Relaxed structures from a DFT study of Pt on Si's site at the Lomer edge dislocation in Si (Fd-3m)

They can include metastable forms and reference structures, such as a clean host or a free molecule. Learned potentials proposed many of the starting structures, and made any amorphous part.

The defect in the dipole's cell (PtSi559), relaxed in r2SCAN:
560
Lattice="19.118 -19.3038 -1.9265 19.1181 19.3038 1.9234 0 0 15.3992" pbc="T T T"
Si 19.412 -6.093 -0.112
Si 19.199 -17.257 -0.002
Si 21.218 -15.877 -0.001
Si 17.39 -15.849 -0.002
Si 19.645 -11.765 0
Si 23.499 -11.782 0.013
Si 15.92 -11.666 -0.015
Si 12.145 -11.548 -0.005
Si 21.592 -10.416 0.008
Si 25.45 -10.381 -0.002
Si 10.207 -10.29 -0.002
Si 14.074 -10.283 -0.006
Si 17.83 -10.307 -0.017
Si 8.275 -6.474 -0.001
Si 12.118 -6.468 -0.002
Si 15.833 -6.29 -0.003
Si 23.364 -6.187 -0.024
Si 27.334 -6.039 -0.007
Si 31.266 -6.035 -0.004
Si 10.194 -5.239 -0.002
Si 6.491 -5.026 -0.001
Si 13.897 -5.016 -0.003
Si 21.367 -4.809 -0.032
Si 25.261 -4.752 -0.011
Si 17.518 -4.716 0.023
Si 33.33 -4.741 -0.003
Si 29.3 -4.575 -0.005
Si 9.001 -1.249 -0.001
Si 11.381 -1.241 0
Si 5.411 -0.771 -0.001
Si 1.539 -0.714 -0.001
Si 14.956 -0.738 0.006
Si 18.841 -0.693 0.002
Si 22.718 -0.657 0
Si 35.901 -0.67 -0.004
Si 26.663 -0.542 -0.003
Si 31.959 -0.545 -0.003
Si 19.614 -7.537 1.825
Si 18.848 -18.598 1.924
Si 17.581 -14.493 1.924
Si 21.4 -14.509 1.925
Si 23.41 -13.164 1.936
Si 19.534 -13.122 1.927
Si 15.844 -12.981 1.916
Si 10.201 -9.01 1.924
Si 14.06 -9.002 1.921
Si 17.79 -8.976 1.91
Si 21.537 -8.952 1.882
Si 25.44 -8.936 1.917
Si 29.306 -8.925 1.921
Si 8.267 -7.748 1.924
Si 12.132 -7.744 1.922
Si 15.901 -7.612 1.917
Si 23.456 -7.572 1.912
Si 27.366 -7.484 1.92
Si 10.194 -3.994 1.924
Si 6.582 -3.726 1.924
Si 13.805 -3.715 1.924
Si 21.192 -3.443 1.916
Si 25.148 -3.349 1.915
Si 33.458 -3.343 1.922
Si 29.304 -3.113 1.92
Si 8.503 -2.482 1.924
Si 11.879 -2.477 1.924
Si 4.986 -2.103 1.924
Si 15.37 -2.06 1.941
Si 19.188 -2.04 1.925
Si 23.041 -2.027 1.913
Si 35.565 -2.023 1.921
Si 27.046 -1.899 1.919
Si 31.562 -1.895 1.921
Si 7.942 1.887 1.926
Si 12.44 1.904 1.928
Si 3.94 2.012 1.925
Si 16.446 2.031 1.927
Si 20.307 2.062 1.926
Si 24.105 2.102 1.926
Si 34.52 2.096 1.921
Si 27.628 2.481 1.922
Si 31.005 2.481 1.923
Si 10.191 3.113 1.926
Si 6.048 3.332 1.927
Si 14.339 3.348 1.926
Si 18.289 3.443 1.926
Si 22.119 3.465 1.926
Si 25.704 3.723 1.925
Si 32.929 3.725 1.922
Si 29.317 3.996 1.922
Si 8.26 7.479 1.924
Si 12.13 7.485 1.924
Si 16.037 7.573 1.925
Si 19.882 7.565 1.924
Si 23.619 7.625 1.923
Si 27.39 7.749 1.923
Si 10.193 8.926 1.924
Si 14.056 8.936 1.924
Si 17.956 8.958 1.924
Si 21.728 8.985 1.923
Si 25.464 9.01 1.923
Si 23.681 12.992 1.922
Si 16.107 13.137 1.924
Si 19.975 13.108 1.923
Si 18.109 14.496 1.923
Si 21.927 14.485 1.923
Si 17.349 -3.403 1.957
Si 19.197 -17.255 3.848
Si 21.216 -15.875 3.85
Si 17.389 -15.846 3.849
Si 15.903 -11.673 3.845
Si 19.63 -11.74 3.842
Si 23.461 -11.73 3.84
Si 12.134 -11.551 3.848
Si 25.442 -10.368 3.844
Si 10.2 -10.29 3.849
Si 14.058 -10.287 3.847
Si 17.792 -10.31 3.841
Si 21.541 -10.332 3.829
Si 8.277 -6.474 3.849
Si 12.12 -6.471 3.848
Si 15.829 -6.306 3.847
Si 19.523 -6.191 3.813
Si 23.388 -6.17 3.841
Si 27.342 -6.036 3.845
Si 31.269 -6.034 3.847
Si 10.197 -5.24 3.848
Si 6.492 -5.028 3.849
Si 13.9 -5.019 3.848
Si 17.574 -4.804 3.846
Si 21.386 -4.809 3.842
Si 25.279 -4.741 3.844
Si 33.332 -4.74 3.847
Si 29.305 -4.572 3.846
Si 9.002 -1.251 3.85
Si 1.539 -0.715 3.85
Si 22.71 -0.674 3.846
Si 35.901 -0.67 3.846
Si 26.661 -0.546 3.846
Si 31.958 -0.545 3.846
Si 24.524 0.759 3.846
Si 34.094 0.765 3.846
Si 28.122 1.244 3.846
Si 30.505 1.247 3.847
Si 21.931 4.821 3.85
Si 33.03 5.034 3.842
Si 29.322 5.244 3.846
Si 12.153 6.038 3.85
Si 16.109 6.171 3.85
Si 19.978 6.199 3.85
Si 23.686 6.312 3.849
Si 27.399 6.474 3.848
Si 31.245 6.48 3.844
Si 17.954 10.349 3.849
Si 21.725 10.321 3.848
Si 25.461 10.294 3.848
Si 14.054 10.372 3.849
Si 16.034 11.735 3.849
Si 19.879 11.741 3.848
Si 23.615 11.68 3.847
Si 12.125 11.821 3.848
Si 22.116 15.84 3.848
Si 18.289 15.866 3.848
Si 20.307 17.247 3.848
Si 11.383 -1.244 3.85
Si 5.411 -0.771 3.85
Si 14.955 -0.742 3.864
Si 18.843 -0.7 3.852
Si 7.547 0.539 3.851
Si 12.826 0.558 3.856
Si 3.604 0.661 3.85
Si 16.776 0.676 3.852
Si 20.655 0.717 3.851
Si 10.192 4.575 3.85
Si 6.18 4.721 3.858
Si 14.216 4.745 3.85
Si 18.112 4.813 3.85
Si 25.613 5.024 3.85
Si 8.231 6.033 3.85
Si 18.846 -18.599 5.772
Si 17.581 -14.486 5.771
Si 21.394 -14.498 5.771
Si 19.532 -13.106 5.77
Si 23.389 -13.13 5.769
Si 15.833 -12.986 5.772
Si 10.2 -9.01 5.774
Si 14.057 -9.005 5.774
Si 17.786 -8.981 5.773
Si 21.543 -8.953 5.768
Si 25.442 -8.934 5.771
Si 29.306 -8.925 5.772
Si 8.266 -7.748 5.774
Si 12.131 -7.745 5.774
Si 15.899 -7.617 5.774
Si 19.622 -7.553 5.774
Si 23.461 -7.568 5.771
Si 27.368 -7.482 5.771
Si 10.197 -3.996 5.774
Si 6.583 -3.728 5.774
Si 13.806 -3.72 5.774
Si 17.387 -3.456 5.777
Si 21.202 -3.441 5.775
Si 25.155 -3.344 5.772
Si 33.458 -3.342 5.772
Si 29.307 -3.111 5.772
Si 8.506 -2.486 5.773
Si 11.883 -2.478 5.774
Si 4.987 -2.105 5.774
Si 15.397 -2.091 5.776
Si 19.193 -2.048 5.775
Si 23.046 -2.026 5.774
Si 35.565 -2.023 5.771
Si 27.051 -1.895 5.773
Si 31.563 -1.894 5.772
Si 7.942 1.886 5.778
Si 12.435 1.907 5.776
Si 3.939 2.014 5.776
Si 16.447 2.03 5.775
Si 20.307 2.06 5.775
Si 24.101 2.091 5.774
Si 34.519 2.098 5.771
Si 27.628 2.479 5.771
Si 31.006 2.484 5.77
Si 10.188 3.116 5.776
Si 6.048 3.33 5.78
Si 14.338 3.348 5.775
Si 18.289 3.443 5.775
Si 22.12 3.463 5.775
Si 25.701 3.716 5.773
Si 32.93 3.73 5.769
Si 29.316 3.997 5.771
Si 8.252 7.485 5.772
Si 12.126 7.487 5.774
Si 16.035 7.574 5.774
Si 19.88 7.566 5.774
Si 23.616 7.625 5.773
Si 27.386 7.749 5.773
Si 10.188 8.929 5.773
Si 14.054 8.937 5.774
Si 17.954 8.958 5.774
Si 21.725 8.985 5.773
Si 25.461 9.011 5.773
Si 23.681 12.991 5.772
Si 16.107 13.137 5.774
Si 19.975 13.108 5.773
Si 18.11 14.496 5.773
Si 21.928 14.484 5.773
Si 19.197 -17.255 7.695
Si 21.216 -15.876 7.692
Si 17.389 -15.847 7.693
Si 15.903 -11.673 7.7
Si 19.63 -11.741 7.698
Si 23.463 -11.732 7.699
Si 12.134 -11.552 7.699
Si 25.443 -10.369 7.697
Si 10.2 -10.291 7.699
Si 14.058 -10.288 7.701
Si 17.792 -10.311 7.703
Si 21.543 -10.335 7.705
Si 8.277 -6.474 7.7
Si 12.12 -6.471 7.7
Si 15.83 -6.306 7.702
Si 19.524 -6.194 7.737
Si 23.389 -6.171 7.702
Si 27.343 -6.036 7.698
Si 31.269 -6.035 7.697
Si 10.198 -5.24 7.7
Si 6.492 -5.028 7.699
Si 13.901 -5.019 7.701
Si 17.577 -4.806 7.708
Si 21.387 -4.81 7.707
Si 25.279 -4.741 7.699
Si 33.332 -4.74 7.697
Si 29.306 -4.572 7.697
Si 9.004 -1.256 7.698
Si 11.384 -1.245 7.699
Si 5.412 -0.773 7.699
Si 1.538 -0.715 7.699
Si 14.96 -0.747 7.691
Si 18.843 -0.702 7.698
Si 22.71 -0.676 7.702
Si 35.9 -0.669 7.696
Si 26.663 -0.545 7.699
Si 31.957 -0.544 7.697
Si 7.55 0.532 7.698
Si 12.829 0.554 7.695
Si 3.604 0.658 7.698
Si 16.777 0.675 7.698
Si 20.655 0.715 7.699
Si 24.523 0.758 7.702
Si 34.093 0.765 7.696
Si 28.124 1.246 7.698
Si 30.508 1.252 7.698
Si 10.188 4.577 7.698
Si 6.165 4.741 7.697
Si 14.214 4.746 7.699
Si 18.111 4.814 7.699
Si 21.93 4.821 7.698
Si 25.611 5.023 7.696
Si 33.024 5.029 7.696
Si 29.318 5.242 7.697
Si 8.226 6.038 7.698
Si 12.151 6.04 7.698
Si 16.107 6.172 7.699
Si 19.977 6.199 7.698
Si 23.684 6.312 7.697
Si 27.395 6.473 7.696
Si 31.24 6.477 7.697
Si 17.954 10.349 7.699
Si 21.724 10.32 7.698
Si 25.46 10.294 7.698
Si 14.054 10.372 7.699
Si 16.035 11.735 7.699
Si 19.878 11.741 7.698
Si 23.615 11.679 7.698
Si 12.126 11.822 7.698
Si 22.117 15.839 7.698
Si 18.289 15.865 7.698
Si 20.307 17.245 7.697
Si 18.847 -18.598 9.621
Si 17.58 -14.494 9.619
Si 21.401 -14.51 9.616
Si 23.414 -13.17 9.6
Si 19.534 -13.125 9.613
Si 15.844 -12.982 9.629
Si 10.201 -9.011 9.625
Si 14.061 -9.003 9.626
Si 17.791 -8.979 9.635
Si 25.442 -8.937 9.625
Si 29.307 -8.926 9.622
Si 8.267 -7.749 9.625
Si 12.133 -7.745 9.626
Si 15.903 -7.614 9.631
Si 23.459 -7.573 9.629
Si 27.367 -7.484 9.623
Si 10.196 -3.996 9.625
Si 6.583 -3.728 9.624
Si 13.806 -3.716 9.625
Si 17.359 -3.417 9.606
Si 21.191 -3.447 9.634
Si 25.15 -3.349 9.628
Si 33.458 -3.343 9.622
Si 29.304 -3.112 9.623
Si 8.505 -2.485 9.624
Si 11.881 -2.478 9.625
Si 4.986 -2.105 9.624
Si 15.378 -2.068 9.614
Si 19.189 -2.042 9.626
Si 23.041 -2.03 9.636
Si 35.565 -2.023 9.621
Si 27.048 -1.898 9.625
Si 31.562 -1.895 9.622
Si 7.943 1.885 9.617
Si 12.44 1.904 9.62
Si 3.939 2.013 9.62
Si 16.446 2.031 9.622
Si 20.307 2.062 9.622
Si 24.105 2.102 9.622
Si 34.519 2.098 9.62
Si 27.628 2.483 9.623
Si 31.007 2.485 9.624
Si 10.191 3.113 9.62
Si 6.05 3.329 9.612
Si 14.339 3.348 9.623
Si 18.289 3.443 9.623
Si 22.119 3.465 9.623
Si 25.704 3.724 9.622
Si 32.931 3.73 9.624
Si 29.317 3.998 9.624
Si 8.252 7.484 9.623
Si 12.127 7.487 9.623
Si 16.035 7.573 9.624
Si 19.88 7.565 9.623
Si 23.616 7.625 9.623
Si 27.385 7.748 9.622
Si 10.189 8.929 9.623
Si 14.054 8.937 9.624
Si 17.954 8.958 9.624
Si 21.726 8.985 9.623
Si 25.461 9.01 9.623
Si 23.682 12.991 9.623
Si 16.108 13.137 9.624
Si 19.975 13.107 9.623
Si 18.11 14.495 9.623
Si 21.928 14.484 9.623
Si 21.542 -8.958 9.651
Si 19.619 -7.545 9.722
Si 19.199 -17.257 11.546
Si 21.218 -15.877 11.544
Si 17.39 -15.849 11.545
Si 19.646 -11.769 11.538
Si 23.507 -11.792 11.522
Si 21.601 -10.432 11.516
Si 25.452 -10.383 11.543
Si 8.277 -6.474 11.55
Si 27.336 -6.039 11.55
Si 31.267 -6.035 11.547
Si 6.492 -5.028 11.55
Si 17.538 -4.739 11.543
Si 33.331 -4.741 11.547
Si 29.301 -4.575 11.548
Si 9.001 -1.249 11.546
Si 11.381 -1.241 11.548
Si 5.411 -0.771 11.547
Si 1.539 -0.715 11.547
Si 14.956 -0.739 11.543
Si 18.841 -0.693 11.548
Si 22.718 -0.658 11.547
Si 35.901 -0.67 11.545
Si 26.662 -0.542 11.547
Si 31.958 -0.544 11.546
Si 7.546 0.54 11.545
Si 12.827 0.558 11.546
Si 3.603 0.661 11.546
Si 16.776 0.681 11.547
Si 20.654 0.721 11.548
Si 24.529 0.77 11.546
Si 34.094 0.765 11.545
Si 28.123 1.247 11.547
Si 30.506 1.249 11.547
Si 10.194 4.573 11.546
Si 6.183 4.717 11.534
Si 14.216 4.745 11.548
Si 18.112 4.813 11.548
Si 21.931 4.821 11.548
Si 25.614 5.025 11.548
Si 29.323 5.245 11.549
Si 8.233 6.032 11.544
Si 12.154 6.038 11.548
Si 16.109 6.171 11.548
Si 19.978 6.199 11.548
Si 23.685 6.312 11.548
Si 27.399 6.475 11.548
Si 17.954 10.348 11.549
Si 21.725 10.32 11.548
Si 25.461 10.293 11.548
Si 14.054 10.371 11.549
Si 16.035 11.734 11.549
Si 19.879 11.74 11.548
Si 23.615 11.679 11.548
Si 12.126 11.821 11.548
Si 22.117 15.839 11.548
Si 18.288 15.865 11.548
Si 20.307 17.246 11.547
Si 15.921 -11.667 11.56
Si 12.146 -11.547 11.552
Si 10.208 -10.289 11.551
Si 14.076 -10.283 11.554
Si 17.831 -10.309 11.563
Si 12.12 -6.469 11.551
Si 15.834 -6.292 11.552
Si 23.372 -6.186 11.564
Si 10.196 -5.24 11.551
Si 13.899 -5.017 11.552
Si 21.374 -4.813 11.585
Si 25.266 -4.751 11.554
Si 33.03 5.034 11.551
Si 31.245 6.481 11.55
Si 19.44 -6.126 11.675
Si 21.546 -9.121 13.45
Si 18.848 -18.598 13.472
Si 17.583 -14.497 13.471
Si 21.402 -14.512 13.471
Si 23.408 -13.16 13.47
Si 19.537 -13.125 13.47
Si 15.839 -12.993 13.472
Si 10.222 -9.007 13.475
Si 14.111 -8.991 13.474
Si 17.915 -8.931 13.47
Si 25.433 -8.949 13.47
Si 29.306 -8.928 13.471
Si 8.28 -7.749 13.474
Si 12.164 -7.744 13.474
Si 15.983 -7.603 13.475
Pt 19.787 -7.555 13.499
Si 23.416 -7.619 13.468
Si 27.362 -7.491 13.471
Si 10.193 -3.992 13.473
Si 6.582 -3.725 13.473
Si 13.803 -3.712 13.474
Si 17.347 -3.399 13.475
Si 21.208 -3.403 13.475
Si 25.152 -3.342 13.472
Si 33.458 -3.343 13.471
Si 29.305 -3.111 13.471
Si 8.502 -2.48 13.473
Si 11.877 -2.474 13.474
Si 4.985 -2.103 13.473
Si 15.369 -2.057 13.474
Si 19.184 -2.03 13.474
Si 23.055 -2.004 13.473
Si 35.565 -2.022 13.471
Si 27.05 -1.895 13.472
Si 31.562 -1.895 13.471
Si 7.941 1.888 13.471
Si 12.44 1.904 13.474
Si 3.94 2.012 13.471
Si 16.446 2.031 13.474
Si 20.307 2.063 13.474
Si 24.105 2.101 13.473
Si 34.52 2.096 13.47
Si 27.627 2.482 13.472
Si 31.005 2.482 13.472
Si 10.191 3.113 13.472
Si 6.048 3.332 13.469
Si 14.339 3.348 13.474
Si 18.289 3.444 13.474
Si 22.119 3.465 13.474
Si 25.704 3.723 13.473
Si 32.93 3.726 13.471
Si 29.317 3.997 13.472
Si 8.262 7.478 13.471
Si 12.131 7.485 13.473
Si 16.037 7.572 13.474
Si 19.881 7.565 13.474
Si 23.619 7.625 13.473
Si 27.391 7.75 13.474
Si 10.194 8.925 13.473
Si 14.057 8.936 13.473
Si 17.956 8.958 13.474
Si 21.728 8.984 13.473
Si 25.464 9.01 13.473
Si 23.682 12.991 13.473
Si 16.107 13.137 13.473
Si 19.975 13.107 13.473
Si 18.109 14.495 13.473
Si 21.928 14.484 13.473
Si 7.546 0.54 15.398
Si 12.827 0.558 15.401
Si 3.604 0.661 15.398
Si 16.776 0.681 15.401
Si 20.654 0.721 15.4
Si 24.53 0.77 15.4
Si 34.094 0.764 15.395
Si 28.124 1.246 15.397
Si 30.506 1.248 15.397
Si 10.193 4.573 15.398
Si 6.178 4.723 15.397
Si 14.216 4.744 15.399
Si 18.112 4.812 15.4
Si 21.931 4.82 15.399
Si 25.613 5.025 15.398
Si 33.025 5.027 15.396
Si 29.321 5.243 15.397
Si 8.232 6.032 15.398
Si 12.154 6.037 15.399
Si 16.109 6.171 15.399
Si 19.978 6.198 15.399
Si 23.685 6.312 15.398
Si 27.398 6.473 15.398
Si 31.244 6.477 15.397
Si 17.956 10.348 15.399
Si 21.729 10.32 15.398
Si 25.469 10.294 15.398
Si 14.055 10.371 15.398
Si 16.036 11.734 15.398
Si 19.881 11.74 15.398
Si 23.621 11.679 15.397
Si 12.125 11.82 15.398
Si 22.116 15.841 15.397
Si 18.288 15.866 15.397
Si 20.306 17.247 15.396
